Crystal record: Rb2CsNbO4 (I-42m)

This crystal was modelled from Rb2KNbO4 (I-42m; itself a constructed crystal) by replacing K by Cs.

The geometry is from PBEsol (GPAW, 800 eV cutoff) under symmetry constraints. Values from the hybrid HSE06 (VASP), the machine-learned potential SevenNet-0+D3(BJ) and the hybrid PBE0 (VASP) follow a separate relaxation.

Computing times, on virtual CPUs of a shared Intel Xeon server
Method | k-points | One run
PBEsol (GPAW) | 7×7×7 | 6.5 min on 2 CPUs
PBE0 (VASP) | 3×3×3 | not given
HSE06 (VASP) | 3×3×3 | not given
SevenNet-0+D3(BJ) | n/a | under 1 s on 1 CPU
One run is the wall time to compute the 8-atom cell from scratch, at fixed geometry with those k-points, plus any analysis of its bands, orbitals and charges, which differs between methods. Semilocal runs correct the energies, forces and stresses of PBE0 (VASP) and HSE06 (VASP) for a coarse k-mesh, and a single run's time leaves them out.

PBE0 is a global hybrid on PBE. PBE0 typically makes a semiconductor's gap 0.5 eV too wide. The HSE06 k-mesh is coarse, which can put its gap about 0.05 eV off.

Property | PBEsol | HSE06 | SevenNet-0+D3(BJ) | PBE0
Band gap (eV) | 3.48 | 4.86 | n/a | 5.59
Formation energy (eV/atom) | −2.198 | −2.241 | −2.183 | n/a
Volume per atom (Å³) | 24.42 | 25.32 | 24.61 | 25.28
Bulk modulus (GPa) | 28 | n/a | 33 | n/a
Harmonic-mean electron mass (m_e) | 0.527 | 0.534 | n/a | n/a
Shear modulus (GPa) | 7 | n/a | 9 | n/a

In PBEsol the gap is direct; the valence edge is mainly O p. VdW-DF2 in the program VASP has no result, as it relaxes the crystal to another structure. r2SCAN in the program VASP has no result, as it relaxes the crystal to another structure.

At 0 K, PBEsol finds no imaginary vibration at the zone centre, though SevenNet-0+D3(BJ) finds a vibration that is very soft or unstable.

The crystal is tetragonal (I-42m). Its primitive cell in POSCAR format:
Rb2CsNbO4
1.0
-3.0805 3.0805 5.146
3.0805 -3.0805 5.146
3.0805 3.0805 -5.146
O Cs Rb Nb
4 1 2 1
Direct
0.2235 0.5731 0
0.4269 0.4269 0.6504
0.5731 0.2235 0
0.7765 0.7765 0.3496
0 0 0
0.25 0.75 0.5
0.75 0.25 0.5
0.5 0.5 0

Cs has 4 O at 3.02 Å; Rb has 4 O at 2.74 Å; Nb has 4 O at 1.85 Å.